Relaxed point defects in WO3 (P-1)

Each is one defect in a periodic cell, named by the atoms that it adds and removes. Nearby atoms may have rearranged, and its site needn't be the most stable one. Unless it was free, the lattice is the bulk crystal's, which may come from another functional.

F in place of one O atom (FO47W16, charge +1), loosely relaxed in r2SCAN:
64
Lattice="7.2555 -7.5415 -0.0012 -7.4664 -7.5079 0.0279 7.2525 -0.1609 -7.7466" pbc="T T T"
O 5.016 -11.352 -7.683
O 1.381 -7.393 -7.703
O 8.736 -7.432 -7.72
O 5.132 -3.84 -7.695
W 8.962 -11.241 -6.056
W 12.632 -7.856 -6.062
O 3.484 -7.378 -6.058
O 10.848 -7.391 -6.091
W 9.066 -3.718 -6.079
O 7.112 -11.151 -6.023
O 1.89 -9.457 -6.015
O 9.249 -9.474 -6.031
W 5.273 -7.838 -6.044
O 7.218 -3.619 -6.034
O 5.522 -13.352 -5.917
O 5.626 -5.826 -5.922
O 5.046 -9.576 -5.652
O 5.146 -2.051 -5.664
W 5.278 -11.611 -5.553
O 7.175 -7.9 -5.563
O 1.422 -5.695 -5.57
O 8.786 -5.699 -5.592
W 5.383 -4.084 -5.56
O 3.422 -11.661 -5.545
O -0.184 -7.891 -5.545
W 1.605 -7.471 -5.518
W 8.967 -7.482 -5.55
O 3.527 -4.137 -5.544
O 1.406 -11.085 -3.875
O -2.249 -7.495 -3.888
O 5.116 -7.518 -3.901
O 1.501 -3.566 -3.889
O 5.526 -11.623 -3.807
O 1.914 -7.725 -3.792
O 9.29 -7.74 -3.835
O 5.635 -4.092 -3.816
W 1.659 -11.276 -2.155
W -1.919 -7.704 -2.177
W 5.451 -7.727 -2.19
O 7.241 -7.259 -2.197
O -0.12 -7.225 -2.184
O 3.587 -3.528 -2.162
O 1.94 -13.148 -2.13
O 3.505 -11.004 -2.146
O -1.72 -9.478 -2.099
O 5.649 -9.503 -2.107
F 2.03 -5.655 -2.139
W 1.729 -3.575 -2.147
O 1.471 -1.836 -1.784
O -0.169 -11.576 -1.686
W -2.046 -11.481 -1.661
O 1.38 -9.406 -1.683
O 3.539 -7.78 -1.679
W 1.713 -7.636 -1.67
W -5.602 -7.391 -1.678
O -2.255 -5.72 -1.73
O 5.151 -5.736 -1.73
O -0.058 -4.099 -1.701
W -1.93 -3.962 -1.674
O -3.822 -7.813 -1.648
O 2.013 -3.886 -0.058
O 1.923 -11.417 -0.028
O 5.663 -7.78 -0.05
O -1.702 -7.749 -0.035

F in place of one O atom (FO47W16, atomic moments summing to 1 μB), loosely relaxed in r2SCAN:
64
Lattice="7.2555 -7.5415 -0.0012 -7.4664 -7.5079 0.0279 7.2525 -0.1609 -7.7466" pbc="T T T"
O 5.012 -11.359 -7.671
O 1.37 -7.389 -7.684
O 8.719 -7.43 -7.71
O 5.132 -3.837 -7.684
W 8.969 -11.247 -6.051
W 12.64 -7.849 -6.052
O 3.487 -7.368 -6.063
O 10.849 -7.382 -6.09
W 9.075 -3.725 -6.075
O 7.116 -11.143 -6.032
O 1.904 -9.462 -6.025
O 9.263 -9.478 -6.039
W 5.282 -7.833 -6.039
O 7.224 -3.613 -6.043
O 5.539 -13.351 -5.91
O 5.642 -5.825 -5.922
O 5.038 -9.575 -5.657
O 5.142 -2.05 -5.666
W 5.286 -11.604 -5.555
O 7.177 -7.916 -5.556
W 8.976 -7.488 -5.553
O 1.418 -5.698 -5.556
O 8.78 -5.704 -5.589
W 5.391 -4.078 -5.566
O 3.427 -11.673 -5.533
O -0.181 -7.903 -5.536
W 1.615 -7.476 -5.522
O 3.533 -4.148 -5.541
O 1.403 -11.076 -3.889
O -2.266 -7.485 -3.899
O 5.102 -7.509 -3.915
O 1.5 -3.561 -3.903
O 5.551 -11.599 -3.817
O 1.927 -7.745 -3.803
O 9.294 -7.75 -3.843
O 5.651 -4.076 -3.827
W 1.654 -11.267 -2.165
W -1.969 -7.657 -2.174
W 5.407 -7.669 -2.19
O -0.119 -7.299 -2.204
O 7.231 -7.307 -2.198
F 2.02 -5.675 -2.158
W 1.731 -3.578 -2.155
O 3.583 -3.561 -2.166
O 1.905 -13.161 -2.14
O 3.511 -11.059 -2.146
O -1.762 -9.48 -2.076
O 5.615 -9.497 -2.084
O -2.198 -5.714 -1.753
O 5.161 -5.735 -1.765
O 1.5 -1.841 -1.778
O -0.174 -11.579 -1.673
W -2.033 -11.427 -1.659
O 1.399 -9.427 -1.669
O 3.527 -7.799 -1.675
W 1.685 -7.632 -1.665
W -5.632 -7.381 -1.667
O -0.042 -4.081 -1.689
W -1.924 -3.898 -1.675
O -3.823 -7.8 -1.645
O 1.926 -11.439 -0.018
O 5.663 -7.763 -0.037
O -1.694 -7.74 -0.025
O 2.025 -3.903 -0.05

F in place of one O atom (FO47W16, charge +1), loosely relaxed in HSE06:
64
Lattice="7.2555 -7.5415 -0.0012 -7.4664 -7.5079 0.0279 7.2525 -0.1609 -7.7466" pbc="T T T"
O 5.059 -11.401 -7.681
O 8.768 -7.464 -7.718
O 1.413 -7.429 -7.701
O 5.174 -3.886 -7.694
W 8.96 -11.229 -6.056
W 12.636 -7.862 -6.064
O 10.848 -7.435 -6.051
W 9.064 -3.707 -6.085
O 7.112 -11.191 -5.979
O 1.85 -9.452 -5.988
O 9.211 -9.466 -5.998
W 5.277 -7.844 -6.048
O 3.484 -7.423 -6.02
O 7.22 -3.662 -5.991
O 5.48 -13.357 -5.874
O 5.584 -5.831 -5.879
O 5.092 -9.583 -5.694
O 5.193 -2.059 -5.703
O 3.422 -11.619 -5.585
O -0.185 -7.85 -5.58
O 7.175 -7.858 -5.597
O 1.465 -5.69 -5.605
O 8.829 -5.694 -5.63
O 3.53 -4.096 -5.585
W 5.382 -4.089 -5.554
W 5.277 -11.615 -5.545
W 1.606 -7.458 -5.516
W 8.968 -7.47 -5.548
O 1.445 -11.109 -3.876
O 5.158 -7.561 -3.902
O -2.208 -7.538 -3.888
O 1.542 -3.587 -3.892
O 5.486 -11.592 -3.805
O 1.877 -7.687 -3.796
O 9.251 -7.698 -3.833
O 5.595 -4.064 -3.814
W 1.661 -11.28 -2.159
W -1.917 -7.716 -2.175
W 5.445 -7.74 -2.189
O -0.122 -7.255 -2.151
O 7.239 -7.303 -2.161
W 1.733 -3.57 -2.157
O 1.893 -13.15 -2.091
O 3.5 -11.044 -2.11
O -1.762 -9.483 -2.059
O 5.604 -9.508 -2.068
F 1.989 -5.64 -2.11
O 3.588 -3.567 -2.123
O -2.217 -5.725 -1.76
O 5.194 -5.743 -1.761
O 1.511 -1.836 -1.823
W -2.048 -11.493 -1.658
O -0.17 -11.532 -1.729
O 1.418 -9.401 -1.714
O -3.821 -7.771 -1.687
O 3.537 -7.734 -1.719
W 1.715 -7.624 -1.674
W -5.605 -7.395 -1.673
O -0.06 -4.058 -1.74
W -1.93 -3.971 -1.672
O 1.973 -3.839 -0.064
O 1.881 -11.373 -0.028
O -1.735 -7.716 -0.035
O 5.627 -7.746 -0.05

F in place of one O atom (FO47W16, atomic moments summing to 1 μB), loosely relaxed in HSE06:
64
Lattice="7.2555 -7.5415 -0.0012 -7.4664 -7.5079 0.0279 7.2525 -0.1609 -7.7466" pbc="T T T"
O 5.051 -11.412 -7.67
O 8.753 -7.462 -7.708
O 1.402 -7.424 -7.683
O 5.172 -3.889 -7.683
W 8.967 -11.234 -6.051
W 12.645 -7.856 -6.054
O 10.85 -7.425 -6.051
W 9.074 -3.712 -6.082
O 7.116 -11.182 -5.993
O 1.866 -9.456 -5.999
O 9.226 -9.468 -6.008
W 5.286 -7.84 -6.04
O 3.488 -7.411 -6.026
O 7.227 -3.654 -6.002
O 5.496 -13.356 -5.863
O 5.601 -5.83 -5.874
O 5.084 -9.583 -5.703
O 5.188 -2.057 -5.71
O 3.427 -11.631 -5.573
W 5.286 -11.609 -5.551
O -0.181 -7.864 -5.57
O 7.178 -7.875 -5.587
W 8.977 -7.475 -5.55
O 1.458 -5.691 -5.591
O 8.821 -5.698 -5.626
O 3.536 -4.107 -5.579
W 5.391 -4.084 -5.562
W 1.615 -7.463 -5.522
O 1.443 -11.104 -3.891
O 5.144 -7.561 -3.914
O -2.226 -7.536 -3.897
O 1.539 -3.58 -3.907
O 5.508 -11.566 -3.816
O 1.892 -7.707 -3.807
O 9.257 -7.703 -3.839
O 5.611 -4.043 -3.826
W 1.649 -11.278 -2.167
W -1.974 -7.671 -2.172
W 5.4 -7.685 -2.189
O 7.229 -7.352 -2.159
O -0.119 -7.337 -2.166
W 1.731 -3.574 -2.166
O 1.857 -13.159 -2.096
O 3.513 -11.103 -2.109
F 1.973 -5.659 -2.13
O 3.584 -3.607 -2.128
O -1.81 -9.48 -2.032
O 5.572 -9.498 -2.04
O -2.154 -5.719 -1.788
O 5.207 -5.739 -1.801
O 1.545 -1.839 -1.819
O -0.178 -11.527 -1.715
W -2.037 -11.441 -1.656
O 1.451 -9.419 -1.698
O -3.821 -7.754 -1.685
O 3.528 -7.751 -1.716
W 1.685 -7.625 -1.669
W -5.643 -7.39 -1.663
O -0.043 -4.035 -1.732
W -1.934 -3.912 -1.672
O 1.987 -3.855 -0.058
O 1.89 -11.392 -0.018
O -1.726 -7.702 -0.024
O 5.628 -7.724 -0.037

Nb in place of one W atom (NbO48W15, charge -1), loosely relaxed in r2SCAN:
64
Lattice="7.2555 -7.5415 -0.0012 -7.4664 -7.5079 0.0279 7.2525 -0.1609 -7.7466" pbc="T T T"
O 4.967 -11.369 -7.696
O 1.366 -7.399 -7.688
O 8.715 -7.393 -7.717
O 5.098 -3.838 -7.702
Nb 8.954 -11.228 -6.094
O 7.023 -11.081 -6.096
O 3.49 -7.349 -6.076
O 10.871 -7.344 -6.083
W 9.078 -3.738 -6.054
O 7.231 -3.604 -6.074
O 1.918 -9.469 -5.998
O 9.306 -9.381 -6.049
W 12.632 -7.861 -6.05
W 5.268 -7.843 -6.032
O 5.558 -13.365 -5.924
O 5.674 -5.842 -5.945
O 5.133 -2.057 -5.654
W 5.305 -11.619 -5.559
O 4.995 -9.568 -5.623
O 1.37 -5.731 -5.575
O 8.781 -5.716 -5.617
W 5.397 -4.103 -5.561
O 3.437 -11.682 -5.521
O -0.192 -7.934 -5.515
O 7.163 -7.917 -5.523
W 1.6 -7.492 -5.527
W 8.966 -7.522 -5.543
O 3.586 -4.188 -5.501
O 1.387 -11.106 -3.888
O -2.269 -7.503 -3.882
O 5.086 -7.511 -3.895
O 1.452 -3.529 -3.871
O 5.576 -11.647 -3.812
O 1.954 -7.719 -3.811
O 9.304 -7.729 -3.823
O 5.7 -4.117 -3.821
O 3.526 -11.051 -2.227
W -1.93 -7.72 -2.167
W 5.43 -7.737 -2.182
O -0.138 -7.289 -2.192
O 7.224 -7.314 -2.201
O 3.615 -3.531 -2.217
O 1.898 -13.164 -2.104
W 1.663 -11.112 -2.13
O -1.735 -9.503 -2.106
O 5.63 -9.521 -2.123
O 2.007 -5.622 -2.11
W 1.754 -3.586 -2.149
O 1.398 -9.363 -1.792
O 1.508 -1.846 -1.755
O -0.181 -11.59 -1.672
W -2.032 -11.493 -1.669
W 1.764 -7.356 -1.696
W -5.596 -7.345 -1.675
O 5.135 -5.759 -1.738
O -2.228 -5.741 -1.716
O -0.071 -4.072 -1.66
W -1.929 -3.968 -1.68
O -3.811 -7.823 -1.624
O 3.548 -7.837 -1.635
O 1.965 -11.406 -0.134
O -1.689 -7.788 -0.021
O 5.674 -7.799 -0.039
O 2.057 -3.873 -0.037

Nb in place of one W atom (NbO48W15, charge +1), loosely relaxed in r2SCAN:
64
Lattice="7.2555 -7.5415 -0.0012 -7.4664 -7.5079 0.0279 7.2525 -0.1609 -7.7466" pbc="T T T"
O 5.1 -11.389 -7.651
O 5.003 -3.867 -7.658
W 9.025 -11.258 -6.163
O 9.252 -9.485 -6.075
W 12.641 -7.858 -6.071
O 3.48 -7.432 -6.092
O 10.853 -7.398 -6.112
O 7.208 -3.662 -6.081
O 1.865 -9.474 -6.04
W 5.279 -7.856 -6.049
W 9.065 -3.719 -6.001
O 5.519 -13.354 -5.903
O 5.545 -5.825 -5.913
O 7.214 -11.196 -5.844
O 5.097 -9.605 -5.662
O 5.154 -2.064 -5.683
O -0.183 -7.875 -5.582
O 7.182 -7.88 -5.587
W 8.98 -7.482 -5.575
O 8.796 -5.7 -5.589
W 5.38 -4.074 -5.561
O 3.433 -11.643 -5.508
W 5.299 -11.614 -5.516
W 1.612 -7.472 -5.55
O 1.481 -5.682 -5.54
O 3.457 -4.079 -5.376
O 1.348 -11.057 -3.939
O 1.907 -7.823 -3.857
O 9.307 -7.706 -3.863
O 5.1 -7.571 -3.915
O -2.247 -7.537 -3.908
O 5.517 -11.653 -3.776
O 5.701 -4.098 -3.841
O 1.257 -2.508 -3.175
O 2.023 -5.747 -2.332
W 1.671 -11.163 -2.206
O 3.485 -11.012 -2.232
W 5.453 -7.767 -2.201
W -1.935 -7.744 -2.188
O -0.145 -7.268 -2.178
O 7.228 -7.275 -2.245
O 3.719 -3.524 -2.207
O 1.944 -13.137 -2.147
O -1.672 -9.508 -2.086
O 5.64 -9.541 -2.078
Nb 1.873 -3.897 -1.938
O 1.359 -1.858 -1.841
O -0.128 -11.641 -1.701
O 1.355 -9.406 -1.736
O -3.833 -7.871 -1.681
O 3.537 -7.856 -1.676
W 1.74 -7.518 -1.708
W -5.592 -7.334 -1.735
O -2.317 -5.76 -1.727
O 5.145 -5.771 -1.742
W -1.987 -11.521 -1.635
O -0.137 -4.196 -1.579
W -1.927 -4.013 -1.629
O 1.984 -11.455 -0.101
O 5.67 -7.78 -0.057
O -1.706 -7.764 -0.035
O -5.874 -7.277 -0.002
O 1.503 -7.219 0.003
O 2.1 -3.94 0

Nb in place of one W atom (NbO48W15, charge +3), loosely relaxed in r2SCAN:
64
Lattice="7.2555 -7.5415 -0.0012 -7.4664 -7.5079 0.0279 7.2525 -0.1609 -7.7466" pbc="T T T"
O 4.987 -11.371 -7.707
O 8.781 -7.362 -7.726
O 9.522 -4.194 -7.621
W 9.039 -11.274 -6.202
O 9.243 -9.52 -6.059
W 5.31 -7.804 -6.09
W 12.658 -7.827 -6.108
O 10.844 -7.43 -6.054
O 7.283 -3.664 -6.102
O 7.198 -11.208 -6.035
O 1.875 -9.43 -6.045
O 3.483 -7.376 -6.03
O 5.462 -13.304 -5.897
O 5.6 -5.793 -5.93
W 1.631 -11.158 -5.812
O 5.12 -9.564 -5.758
O 5.233 -2.046 -5.779
O 7.19 -7.863 -5.675
O -0.161 -7.784 -5.699
W 5.327 -11.559 -5.558
W 5.416 -4.048 -5.592
W 8.996 -7.46 -5.53
W 1.642 -7.387 -5.518
O 3.537 -4.069 -5.503
O 3.464 -11.554 -5.373
O 8.845 -5.69 -5.448
O 1.505 -5.594 -5.413
O 5.177 -7.55 -3.951
O 1.301 -10.948 -3.878
O -2.191 -7.552 -3.943
O 5.734 -4.022 -3.87
O 5.669 -11.521 -3.816
O 1.824 -7.81 -3.832
O 9.214 -7.838 -3.824
O 0.729 -4.842 -2.888
O 1.873 -5.584 -2.356
O 1.92 -13.104 -2.289
O 3.66 -3.399 -2.345
O 3.476 -10.947 -2.245
W -1.933 -7.698 -2.216
W 5.442 -7.704 -2.226
O -0.141 -7.23 -2.17
O 7.221 -7.202 -2.187
W 1.582 -11.298 -2.149
O -1.691 -9.464 -2.074
O 5.678 -9.486 -2.095
O -2.321 -5.678 -1.89
O 3.501 -7.662 -1.797
O 5.125 -5.682 -1.836
W -2.079 -3.918 -1.792
W -2.06 -11.444 -1.689
O -3.84 -7.768 -1.731
W 1.676 -7.632 -1.666
W -5.626 -7.375 -1.688
O -0.167 -11.589 -1.65
O 1.38 -9.424 -1.604
O 0.002 -4.36 -1.645
Nb 1.951 -3.522 -1.615
O 1.406 -1.766 -1.588
O 2.045 -11.507 -0.138
O -1.763 -7.655 -0.088
O 5.583 -7.684 -0.109
O -5.802 -7.036 0.012
O -2.068 -3.706 -0.045

Nb in place of one W atom (NbO48W15, atomic moments summing to 0.8 μB), loosely relaxed in r2SCAN:
64
Lattice="7.2555 -7.5415 -0.0012 -7.4664 -7.5079 0.0279 7.2525 -0.1609 -7.7466" pbc="T T T"
O 4.972 -11.375 -7.689
O 1.367 -7.398 -7.677
O 8.721 -7.393 -7.709
O 5.098 -3.845 -7.695
Nb 8.955 -11.248 -6.078
O 7.023 -11.095 -6.103
W 12.644 -7.875 -6.05
O 3.49 -7.365 -6.076
O 10.867 -7.375 -6.088
W 9.072 -3.728 -6.064
O 7.226 -3.614 -6.083
O 1.907 -9.457 -6.002
O 9.276 -9.379 -6.039
W 5.264 -7.841 -6.036
O 5.53 -13.371 -5.925
O 5.662 -5.848 -5.946
O 5.148 -2.068 -5.652
W 5.294 -11.62 -5.555
O 5.02 -9.575 -5.622
O 1.379 -5.726 -5.578
O 8.8 -5.698 -5.617
W 5.397 -4.104 -5.558
O 3.43 -11.664 -5.519
O -0.192 -7.92 -5.51
O 7.168 -7.889 -5.521
W 1.6 -7.492 -5.525
W 8.972 -7.503 -5.539
O 3.583 -4.177 -5.499
O 1.384 -11.097 -3.903
O -2.268 -7.508 -3.889
O 5.091 -7.517 -3.902
O 1.45 -3.522 -3.88
O 5.571 -11.647 -3.815
O 1.952 -7.713 -3.811
O 9.303 -7.712 -3.824
O 5.701 -4.123 -3.823
O 3.523 -11.058 -2.219
W -1.93 -7.723 -2.174
W 5.433 -7.741 -2.189
O -0.136 -7.299 -2.188
O 7.226 -7.32 -2.197
W 1.755 -3.584 -2.154
O 3.616 -3.537 -2.217
O 1.893 -13.157 -2.092
W 1.661 -11.113 -2.148
O -1.741 -9.506 -2.105
O 5.626 -9.524 -2.122
O 2.003 -5.62 -2.109
O 1.405 -9.364 -1.793
O 1.516 -1.844 -1.759
O -0.177 -11.584 -1.675
W -2.033 -11.496 -1.665
W 1.768 -7.353 -1.691
W -5.596 -7.344 -1.664
O 5.142 -5.761 -1.738
O -2.219 -5.744 -1.718
O -0.069 -4.068 -1.664
W -1.925 -3.971 -1.672
O -3.812 -7.816 -1.626
O 3.55 -7.831 -1.635
O 1.955 -11.398 -0.129
O -1.69 -7.793 -0.018
O 5.675 -7.805 -0.036
O 2.058 -3.865 -0.041

Nb in place of one W atom (NbO48W15, charge +2, atomic moments summing to 0.8 μB), loosely relaxed in r2SCAN:
64
Lattice="7.2555 -7.5415 -0.0012 -7.4664 -7.5079 0.0279 7.2525 -0.1609 -7.7466" pbc="T T T"
O 4.986 -11.389 -7.682
O 9.24 -11.384 -7.718
O 8.778 -7.261 -7.695
O 5.079 -3.879 -7.677
O 1.423 -7.247 -7.644
O 9.44 -10.194 -7.12
O 1.947 -9.452 -6.169
O 7.036 -11.145 -6.068
W 9.051 -3.703 -6.053
O 7.23 -3.595 -6.134
W 5.313 -7.871 -6.032
O 10.699 -7.689 -6.038
O 3.512 -7.369 -5.996
W 5.385 -0.37 -6.013
O 5.405 -13.405 -5.901
O 5.712 -5.875 -5.913
O 5.027 -9.591 -5.654
O 7.305 -8.108 -5.701
O -0.18 -7.947 -5.591
O 5.21 -2.102 -5.634
O 3.381 -11.648 -5.501
W 5.252 -11.638 -5.547
W 1.647 -7.625 -5.54
W 8.952 -7.33 -5.493
O 3.578 -4.149 -5.456
W 5.406 -4.135 -5.546
Nb 1.579 -3.942 -5.542
O 1.348 -5.78 -5.404
O 8.675 -5.6 -5.416
O 1.34 -10.893 -3.972
O -2.261 -7.516 -3.905
O 5.233 -7.541 -3.921
O 5.548 -11.631 -3.817
O 1.915 -7.831 -3.833
O 9.208 -7.706 -3.791
O 5.749 -4.117 -3.822
O 1.422 -3.323 -3.776
W 1.653 -11.013 -2.249
O 3.491 -11.037 -2.205
W -1.946 -7.711 -2.177
W 5.427 -7.735 -2.181
O -0.144 -7.311 -2.167
O 1.942 -5.588 -2.202
O 3.607 -3.554 -2.169
O 1.859 -13.045 -2.084
O -1.778 -9.497 -2.097
O 5.587 -9.515 -2.086
O 7.245 -7.352 -2.094
W 1.792 -3.525 -1.94
O 1.415 -9.315 -1.769
O 5.212 -5.739 -1.759
O 3.546 -7.756 -1.71
O -3.83 -7.736 -1.665
W 1.748 -7.289 -1.681
O -2.198 -5.72 -1.745
W -1.922 -3.955 -1.655
W 1.652 -14.769 -1.638
W -1.98 -11.478 -1.65
O -0.122 -11.516 -1.626
O -0.065 -4.008 -1.631
O 1.582 -1.818 -1.56
O -1.742 -7.765 -0.027
O 5.578 -7.789 -0.006
O 2.069 -4.003 -0.019

Sb in place of one W atom (O48SbW15, charge -1), loosely relaxed in r2SCAN:
64
Lattice="7.2555 -7.5415 -0.0012 -7.4664 -7.5079 0.0279 7.2525 -0.1609 -7.7466" pbc="T T T"
O 9.154 -11.545 -7.696
O 4.959 -11.366 -7.689
O 1.378 -7.438 -7.665
O 8.725 -7.41 -7.714
O 5.118 -3.823 -7.694
O 7.065 -11.107 -6.081
W 12.633 -7.857 -6.054
O 3.49 -7.357 -6.08
O 10.855 -7.365 -6.095
O 7.231 -3.598 -6.068
O 1.915 -9.472 -5.976
O 9.267 -9.432 -6.032
W 5.27 -7.839 -6.037
O 5.649 -5.832 -5.957
W 9.075 -3.724 -6.045
O 5.542 -13.357 -5.931
W 8.933 -11.201 -5.931
O 5.137 -2.052 -5.657
W 5.292 -11.61 -5.574
O 5.012 -9.574 -5.644
W 8.966 -7.492 -5.559
O 1.396 -5.701 -5.587
O 8.763 -5.699 -5.618
W 5.386 -4.091 -5.581
O 3.423 -11.683 -5.527
O -0.192 -7.908 -5.532
O 7.169 -7.912 -5.541
W 1.6 -7.467 -5.545
O 3.553 -4.144 -5.548
O 1.451 -3.574 -3.993
O 1.399 -11.131 -3.857
O -2.258 -7.496 -3.897
O 5.088 -7.507 -3.914
O 5.545 -11.628 -3.829
O 1.937 -7.731 -3.829
O 9.304 -7.7 -3.846
O 5.703 -4.117 -3.848
O 3.69 -3.422 -2.285
W -1.925 -7.714 -2.178
W 5.436 -7.725 -2.197
O -0.126 -7.265 -2.186
O 7.207 -7.269 -2.2
W 1.647 -11.189 -2.092
O 3.504 -11.063 -2.146
O -1.681 -9.483 -2.105
O 5.639 -9.51 -2.134
O 2.06 -5.66 -2.134
Sb 1.79 -3.677 -2.11
O 1.878 -13.185 -2.032
O 1.403 -9.396 -1.753
O 1.449 -1.806 -1.753
W -2.068 -11.482 -1.674
W -5.605 -7.451 -1.655
W 1.764 -7.413 -1.696
O -2.231 -5.73 -1.726
O 5.098 -5.749 -1.748
O -0.08 -4.103 -1.666
W -1.914 -3.961 -1.675
O -0.198 -11.596 -1.648
O 3.549 -7.86 -1.642
O -3.79 -7.818 -1.638
O 2.071 -3.874 -0.053
O -1.685 -7.773 -0.023
O 5.668 -7.791 -0.042

Sb in place of one W atom (O48SbW15, charge +1), loosely relaxed in r2SCAN:
64
Lattice="7.2555 -7.5415 -0.0012 -7.4664 -7.5079 0.0279 7.2525 -0.1609 -7.7466" pbc="T T T"
O 9.184 -11.603 -7.725
O 5.026 -11.41 -7.671
O 1.333 -7.391 -7.66
O 9.274 -3.958 -7.739
O 5.15 -3.889 -7.681
O 10.804 -7.41 -6.213
O 9.251 -9.439 -6.06
W 12.621 -7.856 -6.066
W 5.291 -7.825 -6.102
O 3.504 -7.382 -6.122
W 1.614 -11.197 -5.992
O 7.128 -11.156 -6
W 8.979 -11.21 -6.021
O 1.888 -9.429 -5.995
O 7.229 -3.626 -5.981
O 5.497 -13.364 -5.892
O 5.625 -5.835 -5.908
O 7.266 -7.842 -5.776
O 5.11 -9.562 -5.695
O 5.159 -2.053 -5.676
W 1.592 -7.45 -5.63
O 1.439 -5.691 -5.582
O 3.441 -11.606 -5.5
W 5.297 -11.607 -5.544
O -0.185 -7.86 -5.506
W 9.028 -7.453 -5.484
O 8.857 -5.678 -5.492
O 3.537 -4.113 -5.515
W 5.395 -4.09 -5.548
O 2.051 -7.752 -3.882
O 5.153 -7.579 -3.932
O -2.393 -7.545 -3.923
O 1.511 -3.64 -3.856
O 5.548 -11.619 -3.803
O 1.413 -11.011 -3.82
O 9.29 -7.789 -3.798
O 5.645 -4.115 -3.807
O -0.181 -7.333 -2.416
W -1.977 -7.753 -2.22
W 5.38 -7.8 -2.202
O 7.231 -7.333 -2.177
O 3.589 -3.611 -2.16
O 1.897 -13.163 -2.088
W 1.664 -11.2 -2.098
O 3.5 -11.05 -2.118
O 5.686 -9.572 -2.105
O -1.792 -9.53 -2.106
W 1.739 -3.597 -2.1
Sb 1.706 -7.636 -1.99
O -2.248 -5.754 -1.769
O 1.476 -1.87 -1.758
O -0.175 -11.637 -1.669
W -2.033 -11.544 -1.651
O 3.585 -7.976 -1.656
W -5.652 -7.358 -1.663
O 5.149 -5.8 -1.745
O 2.128 -5.688 -1.659
O -0.047 -4.162 -1.674
W -1.901 -3.999 -1.664
O -3.865 -7.826 -1.639
O 1.295 -9.45 -1.536
O 1.41 -6.447 -0.456
O -1.704 -7.745 -0.094
O 5.704 -7.795 -0.032

Sb in place of one W atom (O48SbW15, atomic moments summing to 0.8 μB), loosely relaxed in r2SCAN:
64
Lattice="7.2555 -7.5415 -0.0012 -7.4664 -7.5079 0.0279 7.2525 -0.1609 -7.7466" pbc="T T T"
O 5.008 -11.33 -7.673
O 8.649 -7.569 -7.669
O 1.364 -7.543 -7.665
O 5.12 -3.801 -7.689
W 12.675 -7.567 -6.061
O 3.482 -7.416 -6.054
O 10.848 -7.44 -6.074
W 9.102 -3.777 -6.07
O 7.235 -3.668 -6.053
O 5.543 -13.315 -5.969
W 8.985 -11.308 -6.045
O 7.123 -11.188 -6.033
O 9.258 -9.515 -6.005
W 5.331 -7.555 -6.04
O 5.644 -5.792 -5.979
O 1.919 -9.516 -5.929
O 8.75 -5.789 -5.75
O 5.02 -9.554 -5.596
W 8.958 -7.565 -5.559
W 1.6 -7.531 -5.595
O 1.395 -5.757 -5.643
O 3.535 -4.203 -5.565
W 5.38 -3.794 -5.558
O 5.147 -2.024 -5.619
O 3.425 -11.76 -5.545
W 5.261 -11.326 -5.541
O -0.184 -7.963 -5.511
O 7.151 -7.996 -5.501
O 1.404 -11.22 -3.892
O -2.269 -7.48 -3.898
O 5.098 -7.481 -3.896
O 1.522 -3.674 -3.925
O 5.542 -11.579 -3.822
O 1.981 -7.742 -3.84
O 9.291 -7.7 -3.839
O 5.656 -4.038 -3.836
W 1.689 -11.251 -2.157
O 3.513 -11.055 -2.186
W -1.966 -7.703 -2.172
W 5.364 -7.742 -2.171
O 7.223 -7.305 -2.164
O -0.171 -7.216 -2.219
W 1.813 -3.725 -2.178
O 3.642 -3.485 -2.214
O -1.715 -9.472 -2.089
O 5.647 -9.513 -2.132
O 1.884 -13.199 -2.014
O 2.039 -5.611 -2.01
Sb 1.713 -7.526 -1.886
O 5.133 -5.722 -1.752
O 1.511 -1.9 -1.837
O -0.175 -11.602 -1.667
W -2.01 -11.475 -1.651
O 1.362 -9.454 -1.75
O -3.822 -7.826 -1.66
W -5.667 -7.473 -1.676
O -2.25 -5.709 -1.733
O -0.068 -4.063 -1.678
W -1.892 -3.952 -1.663
O 3.591 -7.881 -1.608
O 2.068 -3.813 -0.054
O 1.935 -11.418 -0.023
O -1.702 -7.702 -0.012
O 5.693 -7.724 -0.025

Sb in place of one W atom (O48SbW15, charge +3), loosely relaxed in r2SCAN:
64
Lattice="7.2555 -7.5415 -0.0012 -7.4664 -7.5079 0.0279 7.2525 -0.1609 -7.7466" pbc="T T T"
O 4.986 -3.879 -7.676
O 5.061 -11.436 -7.64
O 9.443 -4.25 -7.648
W 8.999 -11.278 -6.191
O 10.846 -7.522 -6.163
O 1.74 -9.466 -6.126
O 9.129 -9.49 -6.113
W 12.688 -7.856 -6.097
W 5.337 -7.846 -6.081
O 3.491 -7.562 -6.13
O 7.204 -3.785 -6.093
O 5.388 -13.367 -5.879
O 7.202 -11.324 -5.891
W 1.553 -11.221 -5.914
O 5.438 -5.833 -5.915
O 5.241 -9.616 -5.688
O 5.273 -2.079 -5.707
O -0.175 -7.755 -5.58
O 7.199 -7.771 -5.595
W 1.664 -7.475 -5.556
W 9.037 -7.482 -5.552
W 5.268 -11.604 -5.487
O 1.61 -5.673 -5.532
O 8.927 -5.696 -5.472
W 5.326 -4.071 -5.542
O 3.439 -11.504 -5.411
O 3.448 -3.978 -5.368
O 1.318 -10.948 -3.931
O 1.936 -7.862 -3.877
O 9.347 -7.775 -3.857
O -2.278 -7.569 -3.924
O 5.095 -7.591 -3.931
O 5.587 -11.643 -3.761
O 5.674 -4.101 -3.837
O 1.28 -2.554 -3.109
O 1.981 -5.738 -2.44
O 7.248 -7.401 -2.267
O 1.861 -13.095 -2.245
W 1.648 -11.096 -2.192
O 3.481 -11.067 -2.221
W 5.402 -7.774 -2.219
W -1.969 -7.745 -2.211
O -0.148 -7.355 -2.223
O 3.647 -3.552 -2.19
O 5.594 -9.558 -2.088
O -1.786 -9.524 -2.074
O 1.528 -1.895 -1.853
W 1.628 -14.787 -1.751
O -2.24 -5.754 -1.76
O 5.206 -5.788 -1.768
Sb 1.824 -3.976 -1.769
O -0.154 -11.558 -1.692
O 1.398 -9.371 -1.679
O -3.848 -7.793 -1.661
O 3.536 -7.812 -1.679
W 1.717 -7.454 -1.713
W -2.032 -11.513 -1.625
W -1.933 -3.988 -1.638
O -0.084 -4.132 -1.465
O 1.981 -11.486 -0.125
O 5.709 -7.773 -0.075
O -1.668 -7.745 -0.059
O -5.89 -7.161 -0.021
O 1.485 -7.119 -0.019
